Relaxed structures from a DFT study of Ir(C2H4)F5 adsorbed on Al/Ir-terminated IrAl(110)

They can include metastable forms and reference structures, such as a clean host or a free molecule. Learned potentials proposed many of the starting structures, and made any amorphous part.

A slab (Al32C2F5H4Ir33), relaxed in rev-vdW-DF2 with the first 32 atoms held:
76
Lattice="10.4141 0 0 -3.4714 9.8185 0 0 0 25" pbc="T T F"
Ir 0.868 1.227 6
Al 3.471 1.227 6
Ir 6.075 1.227 6
Al 8.678 1.227 6
Al 0 3.682 6
Ir 2.603 3.682 6
Al 5.207 3.682 6
Ir 7.81 3.682 6
Ir -0.868 6.136 6
Al 1.736 6.136 6
Ir 4.339 6.136 6
Al 6.943 6.136 6
Al -1.736 8.591 6
Ir 0.868 8.591 6
Al 3.471 8.591 6
Ir 6.075 8.591 6
Al 0 0 8.126
Ir 2.603 0 8.126
Al 5.207 0 8.126
Ir 7.81 0 8.126
Ir -0.868 2.455 8.126
Al 1.736 2.455 8.126
Ir 4.339 2.455 8.126
Al 6.943 2.455 8.126
Al -1.736 4.909 8.126
Ir 0.868 4.909 8.126
Al 3.471 4.909 8.126
Ir 6.075 4.909 8.126
Ir -2.603 7.364 8.126
Al 0 7.364 8.126
Ir 2.603 7.364 8.126
Al 5.207 7.364 8.126
Ir 0.873 1.223 10.193
Ir 6.075 1.231 10.201
Ir 2.609 3.678 10.194
Ir 7.807 3.681 10.197
Ir -0.868 6.135 10.209
Ir 4.328 6.139 10.197
Ir 0.872 8.585 10.207
Ir 6.08 8.596 10.185
Al 3.489 1.227 10.273
Al 8.685 1.238 10.251
Al -0.008 3.664 10.254
Al 5.194 3.683 10.281
Al 1.73 6.126 10.262
Al 6.937 6.13 10.253
Al -1.722 8.586 10.271
Al 3.467 8.614 10.264
Ir 7.845 0.04 12.245
Ir 0.868 4.854 12.226
Ir 2.594 7.369 12.231
Ir 9.544 2.438 12.276
Ir 4.343 2.453 12.294
Ir 6.054 4.921 12.265
Ir 7.799 7.345 12.25
Ir -0.829 9.817 12.257
Al 5.213 7.382 12.418
Al 0.035 0 12.505
Al 1.742 2.435 12.515
Al 6.936 2.468 12.526
Al 8.655 4.878 12.499
Al -0.036 7.35 12.678
Al 5.241 0.007 12.841
Al 3.474 4.91 12.826
F 0.115 7.126 14.445
F 3.294 5.593 14.477
F 2.022 9.299 14.552
H 4.731 7.513 15.209
Ir 2.03 7.262 15.386
C 3.987 7.918 15.901
H 3.958 9.006 15.987
F 1.471 5.619 16.169
F 1.019 8.347 16.579
C 3.47 7.098 16.921
H 3.769 6.051 16.994
H 3.011 7.538 17.808

A slab (Al32C2F5H4Ir33), relaxed in rev-vdW-DF2 with the first 32 atoms held:
76
Lattice="10.4141 0 0 -3.4714 9.8185 0 0 0 25" pbc="T T F"
Ir 0.868 1.227 6
Al 3.471 1.227 6
Ir 6.075 1.227 6
Al 8.678 1.227 6
Al 0 3.682 6
Ir 2.603 3.682 6
Al 5.207 3.682 6
Ir 7.81 3.682 6
Ir -0.868 6.136 6
Al 1.736 6.136 6
Ir 4.339 6.136 6
Al 6.943 6.136 6
Al -1.736 8.591 6
Ir 0.868 8.591 6
Al 3.471 8.591 6
Ir 6.075 8.591 6
Al 0 0 8.126
Ir 2.603 0 8.126
Al 5.207 0 8.126
Ir 7.81 0 8.126
Ir -0.868 2.455 8.126
Al 1.736 2.455 8.126
Ir 4.339 2.455 8.126
Al 6.943 2.455 8.126
Al -1.736 4.909 8.126
Ir 0.868 4.909 8.126
Al 3.471 4.909 8.126
Ir 6.075 4.909 8.126
Ir -2.603 7.364 8.126
Al 0 7.364 8.126
Ir 2.603 7.364 8.126
Al 5.207 7.364 8.126
Ir 0.859 1.227 10.201
Al 3.464 1.206 10.24
Ir 6.074 1.218 10.189
Ir 2.618 3.665 10.198
Ir 7.799 3.7 10.176
Al 1.763 6.132 10.242
Ir 4.366 6.117 10.196
Al 6.954 6.17 10.222
Ir 0.872 8.58 10.2
Ir 6.057 8.614 10.19
Al 8.653 1.241 10.274
Al -0.014 3.664 10.257
Al 5.215 3.674 10.293
Ir -0.85 6.138 10.269
Al -1.733 8.597 10.255
Al 3.491 8.588 10.291
Ir 4.356 2.368 12.225
Ir 1.031 4.797 12.211
Ir 7.686 7.449 12.223
Ir 7.797 0.049 12.313
Ir 9.468 2.464 12.277
Ir 6.156 4.979 12.259
Ir 2.637 7.326 12.251
Ir -0.865 9.801 12.266
Al 10.388 0.031 12.538
Al 1.713 2.385 12.499
Al -1.699 4.913 12.465
Al -0.007 7.376 12.501
Al 1.756 9.777 12.515
Al 3.544 4.864 12.713
Al 5.164 7.411 12.943
Al 6.898 2.535 12.988
F -0.541 6.074 13.763
F 3.875 4.567 14.452
F 6.408 2.967 14.75
F 5.152 6.917 14.736
Ir 5.935 5.001 14.887
H 7.903 6.886 14.947
H 8.616 4.451 15.092
C 7.477 6.215 15.7
C 7.862 4.867 15.766
H 7.013 6.687 16.569
H 7.696 4.302 16.687
F 5.322 4.909 16.803

A slab (Al32C2F5H4Ir33), relaxed in rev-vdW-DF2 with the first 32 atoms held:
76
Lattice="10.4141 0 0 -3.4714 9.8185 0 0 0 25" pbc="T T F"
Ir 0.868 1.227 6
Al 3.471 1.227 6
Ir 6.075 1.227 6
Al 8.678 1.227 6
Al 0 3.682 6
Ir 2.603 3.682 6
Al 5.207 3.682 6
Ir 7.81 3.682 6
Ir -0.868 6.136 6
Al 1.736 6.136 6
Ir 4.339 6.136 6
Al 6.943 6.136 6
Al -1.736 8.591 6
Ir 0.868 8.591 6
Al 3.471 8.591 6
Ir 6.075 8.591 6
Al 0 0 8.126
Ir 2.603 0 8.126
Al 5.207 0 8.126
Ir 7.81 0 8.126
Ir -0.868 2.455 8.126
Al 1.736 2.455 8.126
Ir 4.339 2.455 8.126
Al 6.943 2.455 8.126
Al -1.736 4.909 8.126
Ir 0.868 4.909 8.126
Al 3.471 4.909 8.126
Ir 6.075 4.909 8.126
Ir -2.603 7.364 8.126
Al 0 7.364 8.126
Ir 2.603 7.364 8.126
Al 5.207 7.364 8.126
Ir 0.872 1.224 10.189
Ir 6.077 1.229 10.206
Ir 2.601 3.681 10.188
Ir 7.808 3.684 10.201
Ir -0.868 6.134 10.206
Ir 4.319 6.15 10.197
Ir 0.89 8.576 10.213
Ir 6.075 8.593 10.189
Al 3.487 1.216 10.265
Al 8.684 1.238 10.257
Al -0.01 3.671 10.258
Al 5.21 3.687 10.261
Al 1.718 6.14 10.285
Al 6.94 6.133 10.26
Al -1.72 8.579 10.267
Al 3.464 8.608 10.29
Ir -0.851 9.808 12.246
Ir 7.847 0.041 12.261
Ir -0.865 2.447 12.278
Ir 4.349 2.462 12.257
Ir 0.843 4.863 12.251
Ir 6.053 4.926 12.266
Ir 7.81 7.348 12.259
Ir 2.573 7.382 12.297
Al 0.024 0.004 12.511
Al 1.735 2.429 12.51
Al 6.949 2.485 12.528
Al 3.462 4.886 12.462
Al 8.653 4.889 12.53
Al 5.223 7.384 12.457
Al 5.22 0.047 12.779
Al -0.042 7.341 12.804
F 2.871 7.061 14.495
F 5.265 0.006 14.583
F 0.11 7.291 14.574
H 4.136 9.167 15.742
Ir 1.689 8.115 15.796
C 3.621 8.549 16.486
F 0.202 8.938 16.697
H 4.11 7.609 16.752
F 1.602 6.528 16.872
H 5.888 0.366 17.288
C 2.664 9.123 17.351
H 2.398 8.622 18.285

A slab (Al32C2F5H4Ir33), relaxed in rev-vdW-DF2 with the first 32 atoms held:
76
Lattice="10.4141 0 0 -3.4714 9.8185 0 0 0 25" pbc="T T F"
Ir 0.868 1.227 6
Al 3.471 1.227 6
Ir 6.075 1.227 6
Al 8.678 1.227 6
Al 0 3.682 6
Ir 2.603 3.682 6
Al 5.207 3.682 6
Ir 7.81 3.682 6
Ir -0.868 6.136 6
Al 1.736 6.136 6
Ir 4.339 6.136 6
Al 6.943 6.136 6
Al -1.736 8.591 6
Ir 0.868 8.591 6
Al 3.471 8.591 6
Ir 6.075 8.591 6
Al 0 0 8.126
Ir 2.603 0 8.126
Al 5.207 0 8.126
Ir 7.81 0 8.126
Ir -0.868 2.455 8.126
Al 1.736 2.455 8.126
Ir 4.339 2.455 8.126
Al 6.943 2.455 8.126
Al -1.736 4.909 8.126
Ir 0.868 4.909 8.126
Al 3.471 4.909 8.126
Ir 6.075 4.909 8.126
Ir -2.603 7.364 8.126
Al 0 7.364 8.126
Ir 2.603 7.364 8.126
Al 5.207 7.364 8.126
Ir 0.873 1.232 10.185
Ir 6.08 1.222 10.208
Ir 2.609 3.677 10.193
Ir 7.811 3.686 10.201
Ir -0.872 6.136 10.197
Ir 4.345 6.133 10.194
Ir 0.868 8.589 10.208
Ir 6.064 8.594 10.197
Al 3.485 1.222 10.271
Al 8.674 1.25 10.264
Al 0.007 3.693 10.25
Al 5.225 3.682 10.273
Al 1.728 6.119 10.254
Al 6.93 6.138 10.281
Al -1.741 8.585 10.252
Al 3.466 8.581 10.262
Ir 7.801 0.006 12.231
Ir -0.833 2.495 12.244
Ir 2.603 7.309 12.226
Ir 4.378 2.453 12.257
Ir 0.866 4.893 12.276
Ir 6.078 4.908 12.293
Ir 7.791 7.376 12.264
Ir -0.878 9.799 12.25
Al 0.006 0.019 12.418
Al 1.772 2.455 12.505
Al 3.478 4.89 12.516
Al 8.672 4.923 12.526
Al -0.023 7.333 12.5
Al 1.7 9.805 12.682
Al 6.976 2.462 12.837
Al 5.211 7.365 12.824
F 1.855 9.58 14.448
F 7.23 1.941 14.549
F 5.033 8.05 14.475
H 9.945 0.153 15.192
Ir 3.773 9.723 15.384
C 9.205 0.562 15.884
H 9.178 1.652 15.963
F 3.22 8.082 16.175
F 6.235 0.989 16.578
C 5.221 9.569 16.913
H 5.521 8.523 16.993
H 8.24 0.199 17.799

A slab (Al32C2F5H4Ir33), relaxed in rev-vdW-DF2 with the first 32 atoms held:
76
Lattice="10.4141 0 0 -3.4714 9.8185 0 0 0 25" pbc="T T F"
Ir 0.868 1.227 6
Al 3.471 1.227 6
Ir 6.075 1.227 6
Al 8.678 1.227 6
Al 0 3.682 6
Ir 2.603 3.682 6
Al 5.207 3.682 6
Ir 7.81 3.682 6
Ir -0.868 6.136 6
Al 1.736 6.136 6
Ir 4.339 6.136 6
Al 6.943 6.136 6
Al -1.736 8.591 6
Ir 0.868 8.591 6
Al 3.471 8.591 6
Ir 6.075 8.591 6
Al 0 0 8.126
Ir 2.603 0 8.126
Al 5.207 0 8.126
Ir 7.81 0 8.126
Ir -0.868 2.455 8.126
Al 1.736 2.455 8.126
Ir 4.339 2.455 8.126
Al 6.943 2.455 8.126
Al -1.736 4.909 8.126
Ir 0.868 4.909 8.126
Al 3.471 4.909 8.126
Ir 6.075 4.909 8.126
Ir -2.603 7.364 8.126
Al 0 7.364 8.126
Ir 2.603 7.364 8.126
Al 5.207 7.364 8.126
Ir 0.867 1.223 10.19
Ir 6.075 1.23 10.196
Ir 2.598 3.692 10.207
Ir 7.81 3.679 10.205
Ir -0.863 6.132 10.207
Ir 4.343 6.132 10.197
Ir 0.868 8.594 10.199
Al 3.483 8.605 10.25
Ir 6.08 8.588 10.192
Al 3.47 1.231 10.255
Al 8.67 1.214 10.254
Al -0.018 3.679 10.263
Al 5.201 3.688 10.271
Al 6.952 6.124 10.269
Al 1.745 6.152 10.259
Al -1.723 8.582 10.269
Ir 9.534 2.402 12.238
Ir 0.86 4.937 12.224
Ir 2.636 7.405 12.229
Ir 2.616 0.004 12.259
Ir 4.323 2.453 12.257
Ir 6.076 4.902 12.275
Ir -2.58 7.343 12.254
Ir 4.347 9.814 12.278
Al 5.217 0.02 12.514
Al 1.72 2.441 12.478
Al 6.923 2.441 12.513
Al 5.23 7.362 12.501
Al 6.95 9.784 12.514
Al 3.481 4.911 12.734
Al 8.668 4.888 12.771
Al 0.017 7.412 12.761
F 2.832 4.816 14.394
F -1.203 4.751 14.455
F 0.14 7.266 14.566
Ir 0.768 5.397 15.33
H 2.926 7.01 15.479
F 0.932 3.532 15.768
C 2.146 6.747 16.198
F -0.573 5.869 16.605
H 1.559 7.576 16.6
H 2.981 4.792 16.698
C 2.185 5.512 16.884
H 1.614 5.382 17.806
